Relaxed structures: amorphous Si79N21 at 2.382 g/cm³

A learned potential made each cell by melting and quenching, and DFT then relaxed it at 0 K.

A cell of the glass, at a fixed density (N22Si82), relaxed in r2SCAN+rVV10:
104
Lattice="12.2099 0 0 0 12.2099 0 0 0 12.2099" pbc="T T T"
Si 7.106 0.72 0.018
Si 8.778 11.252 0.119
Si 5.593 6.92 0.191
Si 3.136 12.179 0.227
Si 8.678 2.412 0.272
Si 5.592 9.262 0.319
N 2.542 3.745 0.532
Si 1.165 4.919 0.474
Si 4.894 1.381 0.719
Si 7.008 3.848 0.967
Si 2.865 7.212 1.026
Si 1.604 9.878 1.005
N 4.25 6.198 1.051
Si 11.51 9.562 1.326
Si 9.559 6.361 1.409
N 2.439 11.299 1.52
Si 3.467 4.763 1.645
Si 7.268 5.955 1.633
Si 11.758 0.724 1.668
Si 10.403 2.568 1.834
Si 11.317 4.668 1.752
N 1.976 5.883 1.864
N 2.54 8.632 1.852
Si 10.005 11.418 2.04
Si 5.528 2.795 2.431
Si 5.754 9.45 2.643
N 4.294 4.013 2.964
Si 2.816 11.341 3.244
Si 11.844 8.359 3.269
Si 3.504 8.958 3.282
Si 9.672 7.548 3.418
Si 1.279 6.519 3.497
Si 0.654 0.13 3.673
Si 5.124 11.46 3.659
Si 8.796 0.277 3.921
Si 6.482 1.092 3.985
Si 9.796 2.366 4.043
Si 7.412 8.168 3.963
Si 12.101 4.835 4.149
Si 4.602 4.907 4.515
Si 6.844 5.792 4.458
Si 3.296 7.006 4.64
Si 11.961 10.292 4.635
Si 11.922 1.869 4.989
Si 8.763 4.301 4.975
Si 10.333 6.027 5.056
N 0.433 3.505 5.205
Si 9.615 10.946 5.509
Si 5.214 10.325 5.711
Si 7.539 9.665 5.792
Si 5.883 1.481 6.256
Si 1.573 10.159 6.314
Si 4.259 3.199 6.449
Si 3.651 8.574 6.377
N 2.668 2.377 6.527
Si 1.228 3.388 6.759
Si 6.917 6.129 6.825
Si 2.398 0.618 6.912
Si 10.924 7.132 7.114
Si 0.047 0.906 7.151
Si 8.503 3.642 7.188
Si 4.573 11.973 7.227
N 6.937 4.45 7.348
Si 10.63 11.425 7.604
N 1.617 4.806 7.717
Si 11.955 9.354 7.655
Si 7.569 1.617 7.901
N 0.203 2.477 7.874
Si 5.338 7.631 7.977
Si 7.362 8.925 7.971
N 4.363 3.917 8.088
Si 8.719 7.074 8.053
Si 0.209 5.738 8.405
Si 6.019 4.008 8.702
Si 2.915 4.39 8.888
Si 9.142 0.113 9.17
N 6.567 2.447 9.184
Si 9.785 4.136 9.2
N 11.52 4.534 9.309
Si 5.355 11.607 9.415
Si 0.282 3.058 9.502
N 0.926 6.82 9.542
Si 7.496 10.618 9.541
Si 0.415 8.501 9.742
N 6.407 5.233 9.882
N 1.991 3.297 9.952
N 3.447 5.596 10.004
Si 8.175 5.774 9.956
Si 5.07 6.377 10.089
Si 5.785 1.482 10.38
Si 9.89 2.128 10.426
N 11.685 2.048 10.659
Si 2.003 6.235 10.761
Si 10.725 11.217 10.867
Si 2.191 9.252 11.053
Si 4.136 10.519 11.076
N 4.483 2.229 11.329
Si 10.949 8.878 11.31
Si 2.76 2.602 11.378
Si 9.061 7.412 11.543
Si 0.195 0.75 11.622
N 1.955 1.041 11.638
N 2.489 7.606 11.631
Si 7.704 9.366 11.585

A cell of the glass, at a fixed density (N20Si77), relaxed in r2SCAN+rVV10:
97
Lattice="11.9415 0 0 0 11.9415 0 0 0 11.9415" pbc="T T T"
Si 4.943 0.318 0.055
Si 9.92 8.749 0.144
Si 1.692 8.33 0.195
Si 9.764 2.794 0.346
Si 1.619 5.861 0.74
Si 4.025 8.398 0.659
Si 0.587 0.651 0.808
Si 4.772 4.391 0.823
Si 10.969 4.716 0.814
Si 8.93 11.691 0.812
N 10.077 10.355 0.976
Si 2.921 0.435 1.17
Si 3.141 2.78 1.206
Si 6.524 9.853 1.222
N 9.565 1.348 1.325
Si 7.003 4.165 1.315
Si 9.895 6.769 1.595
N 0.562 4.795 1.704
Si 3.708 6.272 1.653
N 0.157 2.026 1.847
N 7.566 11.275 1.77
Si 7.561 6.323 2.044
Si 11.372 10.916 2.025
Si 6.379 0.569 2.197
Si 1.229 3.283 2.344
Si 0.819 9.146 2.329
Si 10.662 1.57 2.701
Si 6.811 2.644 3.163
Si 11.3 7.676 3.313
N 10.785 11.924 3.405
Si 3.088 11.869 3.472
Si 5.89 9.146 3.577
N 10.333 2.784 3.901
Si 3.112 6.225 3.88
Si 5.361 11.43 4.044
N 1.271 3.042 4.095
Si 2.136 9.838 4.142
Si 7.227 5.837 4.371
Si 2.588 1.935 4.58
Si 8.697 3.136 4.571
Si 3.881 8.344 4.561
Si 4.817 2.852 4.705
Si 0.814 6.342 4.663
Si 11.693 3.488 4.805
N 11.431 5.168 4.781
N 8.624 4.865 4.983
Si 4.919 5.13 4.967
Si 10.287 0.009 5.13
Si 7.406 8.045 5.142
Si 9.774 8.14 5.06
Si 9.99 5.824 5.595
Si 8.369 1.186 5.922
N 2.606 1.346 6.246
Si 6.386 11.902 6.176
Si 10.721 9.934 6.297
Si 1.125 10.03 6.297
N 11.69 3.143 6.502
Si 11.335 1.45 6.841
Si 4.167 1.851 6.847
Si 1.55 6.231 6.942
Si 3.86 5.767 6.955
Si 4.255 8.074 6.954
Si 1.43 0.307 7.089
N 10.395 5.636 7.26
N 5.263 0.63 7.378
Si 11.787 4.589 7.494
Si 6.539 8.241 7.472
Si 6.886 4.35 7.745
Si 7.362 10.345 7.783
Si 2.047 8.443 7.859
Si 9.314 1.42 8.088
N 3.867 2.696 8.344
Si 9.705 9.962 8.443
Si 4.674 4.26 8.54
Si 5.914 0.752 9.013
Si 7.464 2.514 9.041
Si 10.222 5.902 8.987
N 11.388 4.523 9.209
N 6.628 11.137 9.163
Si 1.614 0.043 9.419
Si 7.992 5.366 9.591
Si 3.32 1.791 9.778
Si 6.779 7.331 9.762
Si 10.804 8.317 9.819
Si 9.752 11.894 9.826
Si 1.129 9.329 9.919
N 4.806 1.05 10.381
Si 11.74 1.08 10.547
Si 11.811 3.6 10.609
Si 4.026 5.023 10.602
Si 4.638 7.229 10.711
Si 7.158 10.704 10.721
Si 2.238 3.51 11.076
Si 7.921 3.538 11.124
N 8.499 11.811 11.079
Si 7.688 8.613 11.514
N 5.778 10.785 11.792

A cell of the glass, at a fixed density (N22Si81), relaxed in r2SCAN+rVV10:
103
Lattice="12.166 0 0 0 12.166 0 0 0 12.166" pbc="T T T"
Si 6.378 6.904 0.125
Si 9.164 2.979 0.153
Si 9.977 11.29 0.211
Si 1.723 7.49 0.448
Si 1.876 12.003 0.486
Si 0.823 1.884 0.666
N 8.958 4.649 0.657
Si 3.001 5.323 0.73
Si 10.583 5.442 0.749
Si 11.444 7.669 0.751
Si 5.322 8.879 0.887
N 6.445 5.628 1.384
Si 11.001 0.921 1.476
N 9.639 2.054 1.584
Si 2.013 3.536 1.924
Si 3.179 8.888 1.881
Si 7.94 5.019 2.002
Si 4.088 2.421 2.22
Si 4.941 5.289 2.254
Si 9.033 10.331 2.409
Si 2.414 11.016 2.494
Si 10.322 8.337 2.662
Si 6.772 9.646 2.678
N 5.079 3.667 3.011
Si 11.031 4.863 3.023
N 7.827 3.614 3.098
Si 9.186 2.507 3.214
Si 9.242 6.401 3.3
Si 3.875 0.431 3.588
Si 1.078 4.895 3.648
Si 11.585 0.122 3.66
N 10.592 3.328 3.883
Si 0.682 10.377 3.966
Si 6.411 3.306 4.09
Si 5.847 11.384 4.066
N 8.677 1.166 4.213
Si 4.825 6.593 4.176
Si 3.276 8.248 4.161
Si 9.485 11.747 4.346
Si 11.803 8.331 4.444
N 0.26 1.312 4.637
Si 6.581 8.079 4.572
Si 7.034 1.103 4.831
Si 1.544 6.93 4.759
N 3.212 1.115 5.053
Si 11.747 2.849 5.108
N 0.804 4.069 5.175
Si 8.405 6.82 5.398
Si 1.587 0.745 5.605
N 6.308 4.263 5.599
Si 4.766 5.09 5.944
Si 5.769 9.897 5.92
N 3.484 3.924 6.134
Si 10.118 8.289 6.069
Si 1.4 10.715 6.169
Si 3.469 9.514 6.265
Si 3.442 2.208 6.432
Si 1.871 4.583 6.421
N 2.027 6.314 6.365
Si 7.778 4.698 6.492
Si 9.585 10.554 6.533
N 11.26 2.737 6.79
N 1.768 1.848 6.908
Si 6.942 0.569 7.192
Si 9.709 3.234 7.44
N 4.628 6.135 7.381
Si 7.397 10.35 7.642
Si 3.021 6.89 7.692
Si 0.541 2.599 7.826
N 3.31 8.588 7.772
Si 11.78 10.665 7.811
N 1.309 4.145 7.997
Si 4.873 1.301 8.088
Si 10.179 7.407 8.197
Si 5.896 6.645 8.463
Si 8.599 1.455 8.608
Si 7.865 8.03 8.645
Si 9.717 5.193 8.841
Si 7.363 4.828 8.888
Si 3.056 11.921 9.128
Si 6.634 2.608 9.241
N 2.212 6.466 9.216
Si 0.665 0.028 9.326
N 0.246 1.761 9.315
Si 11.695 8.802 9.436
Si 3.247 9.487 9.352
Si 1.778 4.788 9.527
Si 7.131 10.361 10.134
Si 1.692 7.915 10.184
N 0.43 4.299 10.491
Si 5.423 5.779 10.495
Si 8.386 0.117 10.75
Si 12.141 2.604 10.807
Si 10.931 4.722 10.785
Si 3.751 4.161 10.935
Si 8.091 8.296 11.007
Si 4.958 10.125 11.04
N 10.462 3.026 11.15
Si 0.462 10.841 11.243
Si 3.824 0.038 11.361
Si 10.385 9.122 11.376
Si 7.097 2.029 11.459
Si 4.763 2.131 12.089

A cell of the glass, at a fixed density (N20Si77), relaxed in r2SCAN+rVV10:
97
Lattice="11.9415 0 0 0 11.9415 0 0 0 11.9415" pbc="T T T"
Si 8.381 5.25 0.148
N 9.474 10.51 0.131
Si 4.001 11.94 0.097
Si 7.701 1.412 0.157
Si 6.756 6.961 0.222
Si 0.221 5.408 0.283
Si 11.916 1.155 0.464
Si 8.754 9.074 0.772
Si 9.656 0.123 0.946
N 10.01 7.881 0.936
Si 1.749 11.577 0.982
Si 1.201 7.403 1.112
Si 5.335 3.596 1.207
Si 5.596 1.272 1.416
Si 0.351 3.282 1.43
N 6.175 7.413 1.838
Si 4.77 8.503 2.011
Si 11.111 8.172 2.295
Si 8.699 4.865 2.415
Si 2.962 7.016 2.528
N 8.23 9.214 2.454
Si 3.943 4.89 2.684
N 9.453 11.762 2.683
Si 7.304 3.062 2.998
Si 10.463 3.375 2.961
Si 2.167 3.351 3.061
Si 7.379 7.78 3.061
Si 9.494 10.066 3.323
N 8.389 6.361 3.392
Si 2.478 11.168 3.353
Si 9.327 1.358 3.616
Si 4.707 10.319 3.582
Si 5.506 0.661 3.731
Si 0.289 4.318 4.134
Si 3.256 1.471 4.178
Si 11.42 6.506 4.163
Si 11.835 0.993 4.494
Si 1.73 7.221 4.55
Si 5.057 5.646 4.687
Si 1.518 9.57 4.853
Si 6.912 4.187 5.065
Si 8.533 5.961 5.099
Si 6.27 7.682 5.16
N 10.232 6.189 5.509
Si 11.688 10.754 5.721
Si 4.862 9.493 5.8
Si 9.44 10.119 5.785
Si 8.911 0.473 5.91
Si 6.64 0.901 5.945
N 0.044 1.894 5.976
Si 3.1 5.924 6.024
N 7.565 6.979 6.16
Si 0.265 3.58 6.317
Si 3.772 2.343 6.422
Si 6.067 2.995 6.87
Si 2.721 9.468 6.857
Si 2.406 4.027 7.196
Si 10.672 5.814 7.177
Si 5.515 11.224 7.199
N 0.299 11.452 7.254
N 9.708 1.026 7.378
Si 11.463 1.037 7.358
N 10.886 4.078 7.373
Si 2.593 7.39 7.751
Si 7.832 6.993 7.889
Si 3.73 0.633 8.005
Si 8.562 9.277 8.124
Si 1.785 11.237 8.146
N 9.464 6.471 8.271
Si 0.446 6.767 8.438
N 0.014 1.891 8.785
N 6.655 6.02 8.843
Si 11.059 3.4 9.004
Si 6.857 10.568 8.971
Si 9.216 1.145 9.071
Si 6.484 4.216 9.091
N 9.796 9.122 9.406
Si 10.394 7.457 9.467
Si 2.821 4.494 9.553
N 9.587 2.783 9.709
Si 3.368 6.781 9.817
N 1.216 11.432 9.791
N 10.33 0.007 9.865
Si 7.088 0.664 9.968
Si 0.604 4.93 10.002
Si 5.649 6.89 10.032
Si -0.001 0.732 10.081
Si 4.74 1.263 10.071
Si 10.353 10.353 10.544
Si 8.192 3.369 10.633
Si 4.738 3.571 10.637
Si 6.248 9.038 10.583
Si 0.856 10.203 11.001
Si 2.344 8.411 11.228
Si 10.209 6.595 11.707
N 7.543 8.49 11.662
Si 4.326 9.589 11.886

A cell of the glass, at a fixed density (N22Si81), relaxed in r2SCAN+rVV10:
103
Lattice="12.166 0 0 0 12.166 0 0 0 12.166" pbc="T T T"
Si 3.719 10.184 0.111
Si 7.609 10.733 0.09
Si 8.656 0.634 0.268
Si 3.513 1.946 0.518
Si 12.103 10.257 0.572
Si 11.367 7.44 0.789
Si 11.999 1.416 0.898
Si 10.817 3.437 0.894
Si 0.64 4.798 1.037
N 0.589 6.541 1.11
Si 9.127 7.005 1.225
Si 5.221 3.293 1.33
Si 4.148 7.125 1.437
N 11.521 8.972 1.622
N 9.442 3.476 2.015
Si 0.984 11.812 2.14
Si 1.92 6.698 2.224
Si 7.562 9.613 2.216
Si 3.126 0.572 2.304
N 8.876 8.454 2.317
Si 8.612 1.904 2.372
N 1.781 4.909 2.405
Si 8.859 5.083 2.528
Si 4.805 5.192 2.546
Si 3.903 10.566 2.471
Si 5.398 8.734 2.604
Si 10.415 8.932 3.019
Si 6.463 2.575 3.231
N 9.478 1.01 3.617
Si 2.825 4.249 3.625
Si 6.826 4.889 3.595
N 7.667 10.707 3.638
N 10.438 10.522 3.758
N 0.92 11.149 3.8
Si 2.77 1.978 4.181
Si 9.104 11.547 4.174
Si 10.816 1.981 4.333
N 10.775 7.674 4.28
Si 1.917 7.961 4.273
Si 2.364 10.248 4.255
Si 9.747 6.193 4.477
Si 5.764 8.118 4.803
Si 11.74 10.994 4.84
Si 6.559 10.321 5.006
Si 4.992 2.046 5.071
Si 7.46 6.527 5.168
Si 12.069 8.095 5.442
N 11.531 0.519 5.61
Si 10.037 4.035 5.727
Si 3.71 7.281 5.672
Si 0.892 1.727 5.842
N 9.142 11.608 5.944
Si 5.206 12.026 5.882
Si 2.974 5.042 5.961
N 11.821 9.757 6.076
Si 3.105 11.166 6.46
Si 4.901 3.879 6.708
Si 7.937 10.674 6.824
Si 10.334 0.198 6.948
Si 11.909 3.472 7.015
Si 6.647 5.439 7.003
Si 0.711 7.353 7.548
Si 2.34 0.934 7.624
Si 8.508 4.21 7.563
N 9.637 1.465 7.847
Si 1.218 5.051 7.796
Si 3.027 7.876 7.788
Si 11.203 9.723 7.777
Si 6.305 0.147 7.945
Si 8.944 9.074 8.147
N 11.203 11.43 8.158
Si 8.039 1.913 8.383
N 4.756 3.344 8.402
Si 3.203 10.047 8.538
Si 4.417 1.648 8.632
N 12.16 8.536 8.685
Si 10.869 2.354 8.853
Si 6.557 6.122 9.232
Si 5.435 10.395 9.196
Si 11.536 0.237 9.596
Si 8.842 5.481 9.686
Si 4.948 4.482 9.761
Si 1.601 0.69 9.907
Si 3.272 7.021 9.953
Si 6.34 8.342 9.996
Si 1.728 5.152 10.234
N 3.472 5.278 10.172
N 1.555 6.912 10.392
Si 0.334 8.167 10.361
Si 8.402 9.318 10.434
Si 9.967 3.641 10.737
Si 2.11 10.635 10.656
Si 8.132 2.213 10.76
Si 4.842 1.249 10.939
Si 9.453 7.369 11.005
N 11.175 7.546 11.242
Si 6.109 3.164 11.345
N 0.757 9.632 11.255
Si 5.523 11.273 11.363
Si 4.552 8.117 11.532
N 1.192 4.186 11.589
Si 1.49 2.407 11.671
Si 10.777 12.024 11.808

A cell of the glass, at a fixed density (N20Si77), relaxed in r2SCAN+rVV10:
97
Lattice="11.9415 0 0 0 11.9415 0 0 0 11.9415" pbc="T T T"
Si 0.35 8.448 0.167
N 4.811 0.427 0.323
Si 3.314 4.602 0.25
N 0.584 2.49 0.482
Si 5.071 6.092 0.569
Si 2.681 8.621 0.705
N 1.88 0.032 0.904
Si 4.531 1.991 1.006
Si 10.75 5.26 1.067
Si 10.895 2.923 1.158
Si 5.114 11.03 1.446
Si 1.62 1.577 1.646
Si 8.581 6.086 1.658
Si 6.701 2.232 1.828
Si 2.778 10.674 1.762
Si 8.861 8.41 2.013
N 3.273 1.965 2.201
Si 3.954 7.297 2.284
Si 11.286 8.318 2.264
Si 2.616 5.371 2.543
Si 0.233 6.086 2.743
Si 6.116 0.352 3.148
N 0.754 1.573 3.143
Si 11.01 2.084 3.356
Si 4.16 1.778 3.728
Si 11.601 10.016 3.824
Si 10.037 11.866 3.828
Si 6.787 3.289 3.884
Si 7.844 5.406 3.905
Si 7.421 9.113 4.001
Si 1.983 10.48 4.017
N 5.012 3.238 4.153
Si 5.13 8.131 4.203
Si 1.474 0.759 4.537
Si 4.026 4.65 4.452
Si 7.78 11.389 4.582
Si 11.429 6.518 4.898
N 2.961 1.564 4.982
Si 5.864 6.048 5.078
Si 10.705 8.667 5.527
Si 3.239 8.909 5.469
Si 11.36 0.525 5.694
N 2.954 4.248 5.767
Si 7.89 2.612 5.897
Si 10.4 2.634 5.879
Si 9.216 6.098 5.885
Si 1.468 7.266 6.006
Si 8.453 8.377 5.976
Si 3.011 2.629 6.334
Si 7.475 0.462 6.82
Si 6.821 4.535 6.932
Si 2.158 5.319 6.891
N 4.429 2.433 7.291
N 1.674 2.389 7.408
N 11.001 3.344 7.451
Si 11.773 7.981 7.548
N 5.945 11.934 7.57
Si 4.299 9.082 7.7
Si 11.486 11.677 7.789
N 2.979 0.042 7.94
Si 0.711 3.743 7.911
Si 4.533 0.906 8.037
Si 8.259 9.553 8.074
Si 8.683 5.3 8.224
Si 4.989 3.803 8.279
Si 1.525 0.95 8.355
Si 6.095 10.406 8.464
Si 9.222 11.739 8.46
Si 9.809 2.947 8.709
Si 0.501 9.826 8.722
Si 3.45 5.526 8.791
Si 2.788 10.436 8.815
Si 4.906 7.273 9.089
Si 10.478 6.73 9.179
N 4.724 1.243 9.708
N 0.919 3.832 9.666
Si 7.173 6.486 9.68
Si 8.74 8.178 9.912
N 1.363 1.171 10.111
N 10.634 2.507 10.212
N 5.808 10.696 10.191
Si 5.262 2.739 10.372
Si 1.797 5.133 10.455
N 3.053 10.957 10.487
Si 0.414 2.5 10.651
Si 4.569 11.808 10.687
Si 11.695 10.349 10.863
Si 9.512 11.466 10.92
Si 11.813 6.368 11.111
Si 1.613 11.708 11.145
Si 4.539 7.971 11.283
Si 9.524 1.901 11.461
Si 7.36 2.901 11.603
Si 6.102 9.681 11.628
N 4.099 3.087 11.69
Si 7.184 5.316 11.83
Si 8.433 9.527 11.849
